Relaxed structures from a DFT study of these cases:
- an O vacancy with added Se near the interface of amorphous Al2O3 on amorphous InGaZnO4
- an O vacancy near the interface of amorphous Al2O3 on amorphous InGaZnO4

They can include metastable forms and reference structures, such as a clean host or a free molecule. Learned potentials proposed many of the starting structures, and made any amorphous part.

A periodic cell (Al52Ga20In20O157SeZn20, charge +4), relaxed in r2SCAN:
270
Lattice="11 0 0 0 11 0 0 0 25.6374" pbc="T T T"
O 0.28 9.927 0.226
Ga 8.296 3.728 0.306
O 7.559 9.472 0.256
In 2.577 3.958 0.503
O 5.645 7.158 0.587
Zn 3.587 0.548 0.727
Zn 7.004 0.259 0.779
O 8.949 5.326 1.049
In 9.409 9.115 1.044
Ga 5.697 5.296 1.056
In 3.563 7.498 1.121
O 5.902 3.265 1.184
In 10.927 6.157 1.162
O 1.398 7.73 1.17
O 3.847 5.362 1.398
O 9.115 2.669 1.613
O 0.426 0.998 1.745
O 3.155 2.219 1.695
Zn 0.013 2.937 1.659
O 3.296 9.889 1.717
Zn 1.425 9.669 1.834
O 0.922 4.542 2.192
O 5.775 0.331 2.43
O 8.697 10.687 2.39
O 9.604 7.562 2.525
Ga 5.707 2.174 2.575
O 6.389 5.633 2.846
Zn 8.411 5.848 2.878
Ga 10.278 0.38 3.012
O 4.285 7.747 3.122
Ga 2.829 2.09 3.47
Zn 8.808 2.966 3.476
O 0.298 9.785 3.452
In 4.208 9.948 3.574
O 7.1 2.209 3.816
O 1.01 6.785 3.801
O 4.565 2.79 3.927
Zn 4.929 4.802 3.891
Ga 1.317 4.947 3.981
Ga 10.658 8.033 3.961
In 7.287 10.991 4.099
O 9.368 4.632 4.215
O 1.584 3.089 4.298
Zn 2.838 7.2 4.289
In 6.015 7.401 4.304
O 10.042 1.532 4.427
O 2.894 0.523 4.458
O 3.186 5.273 4.613
O 5.934 9.475 4.595
O 7.914 7.008 4.984
Zn 1.43 10.189 5.004
O 2.897 8.944 5.118
Ga 5.82 2.586 5.441
O 8.684 10.099 5.387
O 6.184 4.409 5.5
Zn 0.126 2.964 5.561
O 10.642 8.264 5.768
O 6.65 1.044 5.948
In 8.29 5.105 5.894
O 0.852 4.943 5.967
O 5.056 6.948 6.178
In 9.664 0.595 6.364
In 2.803 4.168 6.423
Zn 2.926 1.01 6.502
In 8.624 8.328 6.543
O 4.251 2.527 6.609
Zn 0.321 6.644 6.652
O 0.665 10.832 6.664
In 3.866 8.447 6.903
O 1.615 2.46 7.005
O 9.763 2.661 6.97
Zn 5.708 5.473 7.303
O 9.431 6.419 7.295
O 4.142 10.593 7.302
O 1.736 7.833 7.547
In 6.356 10.941 7.634
O 7.466 4.542 7.77
O 7.028 8.945 7.785
Ga 0.724 9.396 7.801
O 8.424 0.526 8.098
O 4.05 4.654 8.12
In 8.09 2.65 8.445
Ga 4.415 2.744 8.529
O 6.089 1.951 8.642
In 0.282 2.909 8.555
O 10.05 9.211 8.628
Zn 8.736 5.587 8.895
O 4.174 8.484 9.018
Ga 3.849 10.422 9.184
O 1.917 9.9 9.257
O 3.365 1.325 9.401
O 5.954 6.181 9.37
O 9.576 3.888 9.503
Zn 2.233 7.893 9.514
In 6.268 8.276 9.592
O 1.831 3.745 9.702
O 10.858 1.265 9.755
O 5.667 10.481 9.879
In 9.283 10.973 9.931
Ga 4.45 5.314 10.012
O 0.41 7.081 10.105
O 8.282 7.103 10.117
Ga 9.874 8.023 10.081
Zn 1.544 0.521 10.159
O 4.564 3.478 10.38
Zn 6.116 1.431 10.554
O 8.066 1.618 10.554
O 3.037 6.463 10.58
In 1.175 5.352 10.822
Ga 2.939 2.803 10.985
Zn 7.056 5.882 11.187
O 9.637 9.42 11.327
In 9.349 2.947 11.509
O 2.058 1.399 11.778
O 3.388 9.335 11.774
O 0.061 3.97 11.901
O 5.178 5.888 11.862
Ga 4.147 7.507 11.878
O 5.9 8.42 11.89
O 7.995 4.491 12.105
Zn 5.091 10.317 12.127
O 5.189 1.223 12.206
O 2.643 4.189 12.382
O 10.06 1.301 12.773
Ga 0.862 1.139 13.136
O 0.665 8.218 13.134
Ga 9.896 8.953 13.101
Al 1.137 3.941 13.254
Zn 4.125 5.038 13.32
Ga 2.349 9.17 13.296
O 3.252 7.298 13.477
O 8.379 7.756 13.45
Al 7.279 4.152 13.649
Ga 6.636 8.425 13.648
Ga 5.774 1.988 13.723
O 5.551 3.813 13.73
O 7.646 2.413 13.965
O 0.589 5.421 13.971
O 6.254 10.192 13.966
O 1.471 10.686 14
O 1.069 2.569 14.277
Al 0.83 7.067 14.497
O 9.603 10.059 14.521
In 9.101 1.072 14.678
O 7.428 5.534 14.771
Al 8.673 6.896 15.034
O 5.766 7.554 15.147
O 3.135 9.235 15.073
Se 10.11 4.746 15.272
O 4.127 5.687 15.31
Al 3.701 7.527 15.331
O 10.335 7.569 15.255
O 5.192 1.377 15.386
Al 6.108 10.839 15.608
O 2.012 6.811 15.736
Al 5.847 5.677 15.763
Al 1.97 10.405 15.772
O 2.93 3.424 15.903
Al 9.863 9.106 16.026
Al 1.234 2.527 16.105
Al 2.545 5.135 16.133
O 7.754 0.196 16.197
O 10.342 1.919 16.225
O 8.229 8.239 16.191
O 0.556 4.36 16.282
O 2.114 1.024 16.383
Al 4.473 2.698 16.451
O 0.464 9.71 16.49
O 5.701 4.023 16.585
O 5.544 9.627 16.729
O 8.88 4.572 16.855
Al 6.607 8.135 16.91
Al 9.352 2.927 17.23
O 6.657 6.261 17.303
O 3.992 7.628 17.298
O 7.67 2.502 17.5
Al 7.151 4.227 17.569
O 2.746 10.112 17.675
Al 7.731 0.81 17.87
O 2.61 5.209 17.896
Al 4.249 9.277 17.875
O 4.202 1.918 18.002
O 1.335 2.578 18.135
Al 2.563 0.992 18.222
Al 0.988 9.491 18.197
Al 2.84 6.865 18.427
O 1.381 7.802 18.548
O 6.3 0.271 18.674
O 9.312 0.617 18.699
Al 1.342 4.289 18.745
O 6.832 8.401 18.678
O 10.233 8.964 18.669
O 9.944 3.185 18.83
O 0.892 0.163 18.928
O 0.076 5.486 18.892
Al 10.864 1.689 19.027
Al 7.233 6.66 19.092
O 7.478 4.649 19.264
O 8.977 6.643 19.262
Al 10.713 7.251 19.263
Al 9.428 4.862 19.409
Al 5.05 1.38 19.553
O 4.577 9.208 19.653
Al 9.49 10.153 19.73
Al 6.371 9.808 19.869
O 3.314 0.736 19.951
O 3.493 6.679 20.047
O 5.977 6.284 20.306
O 1.983 4.178 20.416
O 5.98 2.697 20.461
O 7.988 10.127 20.549
O 0.514 1.837 20.662
Al 1.036 0.092 20.842
Al 6.142 4.527 20.803
Al 4.907 7.645 20.835
O 2.027 9.611 20.808
O 5.564 0.242 20.958
O 0.123 7.319 20.994
O 9.782 4.638 21.103
Al 3.758 10.263 21.058
Al 3.005 5.433 21.183
O 10.445 10.357 21.151
O 6.273 8.667 21.465
Al 1.387 2.979 21.596
O 4.418 4.484 21.681
Al 6.598 1.571 21.843
Al 1.638 8.094 21.798
Al 0.086 5.724 21.95
O 3.668 8.351 22.008
O 1.888 6.278 22.24
Al 7.609 9.567 22.196
O 8.248 2.286 22.268
O 7.175 4.811 22.301
Al 8.811 4.099 22.473
O 1.08 0.303 22.632
O 2.739 2.374 22.568
O 0.575 4.013 22.71
O 3.893 10.874 22.839
Al 10.613 10.182 22.947
Al 4.179 3.296 22.971
O 9.078 9.036 23.041
O 7.041 0.068 23.063
O 5.622 2.301 23.17
O 9.84 5.898 23.225
O 0.747 8.753 23.291
Al 2.518 0.791 23.393
O 5.027 6.487 23.421
Al 6.554 5.765 23.681
Al 4.162 7.959 23.652
Al 9.286 7.426 23.829
Al 5.39 10.85 23.809
Al 8.687 1.649 23.887
O 10.02 0.517 24.207
O 9.329 3.491 24.2
O 7.571 7.148 24.203
O 5.398 9.131 24.262
Al 0.095 3.982 24.371
O 4.092 3.475 24.723
O 2.858 8.072 24.805
Al 1.061 8.376 25.04
O 2.176 0.557 25.053
Al 5.745 2.641 25.055
O 6.675 4.597 25.055
O 7.524 1.947 25.217
O 1.018 5.19 25.24
Al 6.57 8.218 25.216
O 5.238 0.808 25.312
O 10.267 7.672 25.287
O 0.615 2.616 25.368
Al 0.457 0.775 25.519

A periodic cell (Al52Ga20In20O157SeZn20, charge +3, net moment 1 μB), relaxed in r2SCAN:
270
Lattice="11 0 0 0 11 0 0 0 25.6374" pbc="T T T"
O 7.547 9.472 0.244
O 0.269 9.921 0.226
Ga 8.291 3.728 0.302
In 2.569 3.959 0.484
O 5.66 7.173 0.627
Zn 6.98 0.261 0.737
Zn 3.569 0.551 0.701
Ga 5.692 5.299 1.049
In 9.395 9.104 1.034
O 8.939 5.321 1.065
In 3.557 7.494 1.114
O 5.868 3.259 1.163
In 10.916 6.15 1.155
O 1.383 7.724 1.17
O 3.84 5.363 1.377
O 9.108 2.664 1.608
O 0.421 0.99 1.739
O 3.136 2.218 1.678
Zn 0.009 2.93 1.652
O 3.283 9.896 1.702
Zn 1.415 9.659 1.833
O 0.913 4.539 2.186
O 5.776 0.325 2.405
O 8.702 10.673 2.385
O 9.6 7.559 2.529
Ga 5.701 2.167 2.555
O 6.382 5.62 2.844
Zn 8.41 5.839 2.898
Ga 10.277 0.37 3.008
O 4.268 7.745 3.112
Ga 2.823 2.094 3.455
Zn 8.807 2.962 3.473
O 0.294 9.775 3.458
In 4.2 9.942 3.555
O 7.094 2.204 3.795
O 1.012 6.771 3.804
O 4.564 2.779 3.91
Zn 4.925 4.791 3.897
Ga 1.304 4.932 3.982
Ga 10.662 8.018 3.967
In 7.294 10.981 4.078
O 9.36 4.619 4.236
O 1.555 3.067 4.279
Zn 2.845 7.178 4.302
In 6.018 7.399 4.271
O 2.893 0.522 4.437
O 10.029 1.521 4.425
O 3.171 5.242 4.603
O 5.933 9.473 4.567
O 7.904 6.983 4.99
Zn 1.435 10.204 4.992
O 2.881 8.942 5.103
Ga 5.834 2.578 5.427
O 8.682 10.069 5.373
O 6.184 4.405 5.488
Zn 0.136 2.942 5.583
O 10.626 8.212 5.779
O 6.702 1.048 5.941
In 8.289 5.088 5.924
O 0.847 4.923 5.977
O 5.003 6.944 6.101
In 9.65 0.575 6.35
In 2.808 4.162 6.441
Zn 2.938 1.019 6.478
O 4.273 2.504 6.584
In 8.619 8.299 6.55
O 0.645 10.808 6.649
Zn 0.285 6.603 6.694
In 3.858 8.444 6.883
O 1.618 2.443 7.011
O 9.786 2.634 7.002
Zn 5.674 5.498 7.268
O 4.139 10.599 7.255
O 9.391 6.388 7.367
O 1.737 7.801 7.554
In 6.369 10.927 7.61
O 7.445 4.471 7.764
O 7.021 8.928 7.761
Ga 0.739 9.369 7.779
O 8.45 0.486 8.105
O 4.066 4.626 8.093
In 8.107 2.611 8.47
Ga 4.476 2.773 8.504
O 6.116 1.918 8.635
In 0.288 2.907 8.585
O 10.078 9.154 8.621
Zn 8.545 5.568 8.972
O 4.148 8.521 8.991
Ga 3.849 10.454 9.132
O 5.961 6.264 9.166
O 1.919 9.927 9.224
O 3.41 1.35 9.4
Zn 2.294 7.885 9.524
O 9.536 3.854 9.567
In 6.237 8.291 9.582
O 1.881 3.707 9.686
O 10.833 1.287 9.84
O 5.679 10.47 9.789
In 9.306 10.899 9.92
Ga 4.702 5.331 10.106
Ga 9.962 7.958 10.074
Zn 1.53 0.499 10.184
O 0.528 7.058 10.176
O 8.321 7.118 10.174
O 4.665 3.484 10.362
Zn 6.123 1.326 10.546
O 8.07 1.529 10.591
O 3.191 6.448 10.582
In 1.363 5.33 10.849
Ga 3.041 2.749 10.944
O 9.802 9.383 11.306
In 9.444 2.793 11.498
O 2.109 1.373 11.766
Zn 7.346 6.451 11.789
O 0.245 3.807 11.854
O 5.381 5.955 11.868
Ga 4.181 7.513 11.911
O 5.828 8.519 11.935
O 3.263 9.268 11.851
O 5.153 1.195 12.196
O 8.045 4.601 12.219
O 2.785 4.166 12.337
Zn 4.911 10.31 12.305
O 10.102 1.236 12.819
Ga 0.917 1.085 13.136
Ga 9.761 8.817 13.07
Se 9.791 5.238 13.209
O 8.18 7.758 13.16
Al 1.323 3.871 13.26
Zn 4.202 5.102 13.348
O 0.507 8.081 13.421
Ga 2.206 8.984 13.353
O 3.305 7.16 13.487
Ga 5.799 1.97 13.693
O 5.577 3.796 13.728
Al 7.307 4.12 13.772
Ga 6.608 8.476 13.783
O 7.681 2.366 13.906
O 0.739 5.373 13.887
O 1.416 10.59 13.977
O 6.176 10.231 14.058
O 1.222 2.506 14.244
O 9.488 9.9 14.511
In 9.141 1.019 14.732
Al 0.636 6.881 14.75
O 7.331 5.498 14.9
O 3.055 9.125 15.073
O 5.677 7.588 15.213
O 5.248 1.438 15.389
O 4.098 5.632 15.391
Al 3.655 7.445 15.358
O 10.131 7.164 15.585
Al 1.916 10.334 15.744
Al 6.112 10.911 15.696
O 1.976 6.727 15.812
O 3.009 3.374 15.88
Al 5.782 5.653 15.87
Al 8.521 6.433 15.997
Al 9.78 8.931 15.989
O 10.43 2.003 16.082
Al 1.323 2.493 16.076
O 7.782 0.226 16.21
Al 2.442 5.019 16.222
O 2.123 0.949 16.331
O 8.126 8.235 16.251
O 0.395 9.582 16.421
Al 4.531 2.718 16.467
O 0.669 4.201 16.523
O 5.758 4.025 16.732
O 5.468 9.719 16.794
Al 9.895 3.497 16.883
O 8.878 4.972 16.939
Al 6.487 8.213 16.927
O 8.099 2.664 17.251
O 6.732 6.36 17.28
O 3.986 7.614 17.324
Al 7.31 4.165 17.588
O 2.672 10.078 17.648
Al 7.899 1.029 17.805
Al 4.164 9.271 17.891
O 4.235 1.865 17.958
O 2.621 5.172 17.962
Al 2.566 0.974 18.198
O 1.441 2.454 18.17
Al 0.923 9.495 18.15
Al 2.78 6.844 18.416
O 6.461 0.452 18.646
Al 1.157 4.26 18.573
O 1.369 7.853 18.579
O 9.362 0.711 18.747
O 10.199 3.372 18.654
O 6.767 8.449 18.69
O 10.184 8.996 18.658
O 0.862 0.122 18.93
Al 10.887 1.727 18.945
O 0.058 5.633 18.877
Al 7.208 6.726 19.117
O 7.496 4.656 19.278
O 8.935 6.727 19.319
Al 10.692 7.329 19.301
Al 9.435 4.949 19.371
Al 5.084 1.421 19.504
O 4.559 9.271 19.647
Al 9.488 10.217 19.72
Al 6.382 9.896 19.82
O 3.329 0.759 19.914
O 3.467 6.721 20.027
O 1.855 4.21 20.345
O 5.949 6.308 20.294
O 5.977 2.735 20.446
O 7.986 10.147 20.538
O 0.447 1.829 20.633
Al 0.994 0.097 20.826
Al 6.129 4.554 20.785
Al 4.874 7.689 20.798
O 5.574 0.278 20.905
O 2.043 9.651 20.858
O 0.106 7.366 21.027
Al 3.751 10.335 21.021
O 9.777 4.641 21.056
Al 2.943 5.419 21.084
O 10.43 10.328 21.159
Al 1.337 2.994 21.527
O 6.246 8.695 21.454
O 4.376 4.51 21.631
Al 6.59 1.601 21.827
Al 1.654 8.103 21.803
Al 0.086 5.724 21.911
O 3.653 8.306 22.025
O 1.873 6.26 22.209
Al 7.595 9.577 22.171
O 8.243 2.306 22.264
O 7.167 4.829 22.288
O 2.709 2.397 22.517
Al 8.82 4.134 22.451
O 1.043 0.332 22.626
O 0.532 3.996 22.691
O 3.888 10.903 22.805
Al 4.147 3.326 22.93
Al 10.602 10.181 22.943
O 7.006 0.075 23.038
O 9.054 9.043 23.043
O 5.608 2.349 23.14
O 9.81 5.893 23.181
O 0.744 8.763 23.3
Al 2.497 0.817 23.356
O 5.012 6.443 23.528
Al 6.559 5.754 23.687
Al 4.148 7.921 23.657
Al 9.278 7.425 23.804
Al 5.369 10.83 23.789
Al 8.687 1.671 23.879
O 10 0.519 24.214
O 9.319 3.501 24.203
O 7.568 7.142 24.205
O 5.373 9.118 24.261
Al 0.091 3.966 24.356
O 4.064 3.473 24.694
O 2.844 8.061 24.81
O 2.166 0.556 25.022
Al 5.724 2.647 25.023
Al 1.049 8.373 25.038
O 6.681 4.592 25.061
O 7.508 1.948 25.203
O 1 5.183 25.228
Al 6.556 8.21 25.209
O 5.22 0.81 25.279
O 10.255 7.66 25.273
O 0.607 2.609 25.363
Al 0.449 0.767 25.505

A periodic cell (Al52Ga20In20O157SeZn20, charge +2), relaxed in r2SCAN:
270
Lattice="11 0 0 0 11 0 0 0 25.6374" pbc="T T T"
O 0.246 9.888 0.206
Ga 8.256 3.697 0.288
O 7.54 9.455 0.27
In 2.546 3.946 0.504
O 5.661 7.153 0.632
Zn 6.854 0.214 0.688
Zn 3.543 0.547 0.704
O 8.937 5.295 1.01
Ga 5.668 5.277 1.065
In 10.92 6.112 1.145
In 3.56 7.508 1.117
O 1.378 7.697 1.147
In 9.389 9.084 1.082
O 5.844 3.234 1.173
O 3.816 5.371 1.363
O 9.045 2.638 1.599
Zn 10.959 2.873 1.633
O 0.383 0.941 1.706
O 3.068 2.204 1.666
O 3.318 9.845 1.671
Zn 1.447 9.656 1.774
O 0.873 4.47 2.208
O 5.715 0.326 2.312
O 9.659 7.492 2.517
Ga 5.799 2.129 2.577
O 8.776 10.517 2.603
O 6.402 5.598 2.846
Zn 8.429 5.777 2.846
Ga 10.354 0.322 3.074
O 4.365 7.763 3.11
O 0.395 9.722 3.435
Ga 2.899 2.077 3.46
Zn 8.859 2.9 3.5
In 4.355 9.969 3.495
O 1.129 6.73 3.762
O 7.142 2.096 3.852
O 4.632 2.764 3.899
Ga 10.77 7.953 3.919
Zn 4.988 4.779 3.964
Ga 1.314 4.877 3.996
O 9.317 4.614 4.2
In 6.122 7.426 4.241
Zn 2.946 7.162 4.326
In 7.566 0.02 4.379
O 2.999 0.484 4.393
O 10.055 1.53 4.391
O 1.661 3.029 4.359
O 6.106 9.52 4.539
O 3.212 5.227 4.604
Zn 1.573 10.145 4.903
O 7.993 7.039 4.985
O 3.059 8.929 5.117
Ga 5.837 2.523 5.47
O 6.219 4.342 5.519
Zn 0.144 2.661 5.583
O 10.755 8.195 5.717
O 8.861 10.256 5.848
O 0.814 4.853 5.935
In 8.28 5.113 5.893
O 6.784 1.105 6.117
O 5.161 6.884 6.092
In 2.789 4.091 6.381
Zn 2.905 0.923 6.536
O 4.24 2.419 6.563
Zn 0.363 6.563 6.628
In 8.734 8.309 6.582
O 1.013 10.781 6.651
In 4.141 8.477 6.845
O 1.59 2.436 7.06
O 9.758 2.472 7.116
In 9.938 0.321 7.257
O 9.459 6.387 7.292
O 4.272 10.601 7.333
Zn 5.666 5.441 7.351
O 1.946 7.64 7.474
Ga 1.036 9.226 7.637
O 6.958 8.898 7.69
O 7.475 4.536 7.784
In 6.476 10.951 7.771
O 4.029 4.566 8.05
O 10.291 9.196 8.295
In 8.089 2.666 8.531
Ga 4.419 2.756 8.479
In 0.269 3.03 8.58
O 8.365 0.439 8.698
O 6.082 1.967 8.702
Zn 8.585 5.705 8.917
O 4.26 8.464 8.964
O 2.052 9.825 9.208
Ga 3.915 10.407 9.191
O 10.846 1.087 9.361
O 3.378 1.359 9.387
O 5.99 6.197 9.36
O 9.618 4.061 9.525
Zn 2.457 7.772 9.453
In 6.291 8.27 9.549
O 1.753 3.771 9.806
O 8.467 7.424 9.91
Ga 10.13 8.267 9.887
Zn 1.531 0.481 9.961
O 5.665 10.453 9.996
O 0.596 7.194 10.095
O 4.602 3.459 10.43
Ga 4.791 5.288 10.37
Zn 6.047 1.582 10.63
In 9.323 0.458 10.697
O 3.262 6.429 10.692
O 7.986 2.109 10.751
In 1.33 5.46 10.916
Ga 2.931 2.749 10.951
O 9.911 9.486 11.293
O 1.908 1.357 11.616
In 9.139 3.688 11.564
Zn 7.81 7.005 11.662
O 7.654 5.135 11.761
O 3.417 9.238 11.881
O 5.986 8.272 11.982
Ga 4.222 7.465 12.064
O 5.04 1.181 12.2
O 10.92 4.562 12.168
Zn 5.102 10.254 12.177
O 5.179 5.768 12.261
O 2.558 4.043 12.36
O 10.059 0.915 12.669
Ga 0.861 1.026 13.056
Ga 9.957 8.907 13.08
Al 6.592 4.942 13.152
O 8.36 7.91 13.232
Al 1.069 3.957 13.344
O 0.574 7.99 13.388
Ga 2.293 8.993 13.363
Zn 3.796 4.932 13.563
O 3.206 7.242 13.573
Ga 5.68 1.949 13.701
O 5.438 3.734 13.708
O 7.561 1.681 13.758
Ga 6.687 8.424 13.897
O 1.39 10.555 13.945
Se 8.421 3.297 14.043
O 6.188 10.177 14.035
O 0.915 2.469 14.188
O 1.312 5.269 14.403
O 9.589 9.802 14.617
O 7.107 5.815 14.67
In 9.26 0.8 14.826
Al 0.679 6.858 14.79
O 3.118 9.232 15.096
O 5.574 7.669 15.272
O 5.173 1.42 15.404
O 3.986 5.681 15.403
Al 3.599 7.528 15.432
O 10.096 7.082 15.531
Al 1.9 10.338 15.735
Al 6.087 10.905 15.663
O 2.895 3.376 15.797
Al 5.678 5.713 15.865
Al 8.429 6.425 15.853
O 1.918 6.96 16.021
Al 1.225 2.463 16.06
Al 2.229 5.058 16.06
Al 9.797 8.821 16.107
O 7.75 0.163 16.243
O 8.074 8.204 16.212
O 2.1 0.957 16.299
O 10.404 1.833 16.253
Al 4.424 2.742 16.431
O 0.42 9.538 16.421
O 5.68 4.049 16.646
O 0.497 4.114 16.551
O 8.727 4.914 16.732
O 5.45 9.756 16.817
Al 9.758 3.416 16.854
Al 6.433 8.222 16.937
O 7.994 2.629 17.263
O 6.664 6.352 17.257
O 3.993 7.638 17.353
Al 7.22 4.159 17.521
O 2.644 10.101 17.669
Al 7.83 0.994 17.816
O 2.5 5.15 17.838
O 4.18 1.914 17.95
Al 4.139 9.298 17.897
Al 0.91 9.483 18.146
Al 2.526 0.989 18.183
O 1.38 2.428 18.169
Al 2.69 6.823 18.301
Al 1.076 4.238 18.499
O 10.095 8.963 18.545
O 10.081 3.348 18.64
O 1.313 7.857 18.636
O 6.394 0.44 18.665
O 6.725 8.431 18.694
O 9.287 0.682 18.764
O 10.977 5.609 18.841
O 0.789 0.093 18.924
Al 10.811 1.706 18.909
Al 7.154 6.69 19.09
O 7.441 4.657 19.215
O 8.877 6.704 19.313
Al 10.632 7.302 19.284
Al 9.37 4.917 19.376
Al 5.037 1.433 19.488
O 4.515 9.276 19.652
Al 9.437 10.171 19.687
Al 6.331 9.883 19.828
O 3.289 0.771 19.892
O 3.415 6.682 19.931
O 1.794 4.185 20.29
O 5.9 6.292 20.283
O 5.936 2.737 20.433
O 7.944 10.105 20.532
O 0.38 1.807 20.611
Al 4.801 7.668 20.748
Al 0.93 0.077 20.809
Al 6.061 4.547 20.785
O 5.518 0.284 20.907
O 2.017 9.652 20.858
Al 2.882 5.403 21.009
O 0.035 7.353 21.012
Al 3.709 10.358 20.994
O 9.718 4.621 21.055
O 10.392 10.257 21.125
O 6.176 8.683 21.447
Al 1.29 2.977 21.486
O 4.309 4.502 21.607
Al 6.536 1.596 21.818
Al 1.613 8.078 21.775
Al 0.034 5.704 21.897
O 3.594 8.219 22.006
O 8.194 2.277 22.25
O 1.816 6.229 22.152
Al 7.544 9.541 22.164
O 7.12 4.811 22.279
Al 8.768 4.098 22.445
O 2.661 2.374 22.491
O 0.98 0.311 22.611
O 0.494 3.971 22.667
O 3.828 10.864 22.785
Al 4.086 3.325 22.921
Al 10.554 10.139 22.924
O 6.958 0.05 23.023
O 9.007 9.011 23.032
O 5.559 2.36 23.119
O 9.78 5.869 23.185
Al 2.442 0.793 23.339
O 0.705 8.729 23.281
O 4.975 6.395 23.555
Al 4.12 7.878 23.639
Al 6.528 5.729 23.694
Al 9.251 7.401 23.812
Al 5.315 10.793 23.756
Al 8.638 1.633 23.866
O 9.947 0.475 24.194
O 9.276 3.467 24.18
O 7.539 7.119 24.202
O 5.354 9.085 24.248
Al 0.055 3.93 24.336
O 4.018 3.456 24.689
O 2.822 8.044 24.793
O 2.133 0.531 25.008
Al 5.682 2.636 25.011
Al 1.024 8.342 25.022
O 6.648 4.559 25.058
O 5.158 0.794 25.222
O 7.456 1.915 25.181
O 0.98 5.133 25.22
Al 6.545 8.195 25.213
O 0.541 2.565 25.34
O 10.229 7.639 25.275
Al 0.408 0.732 25.484
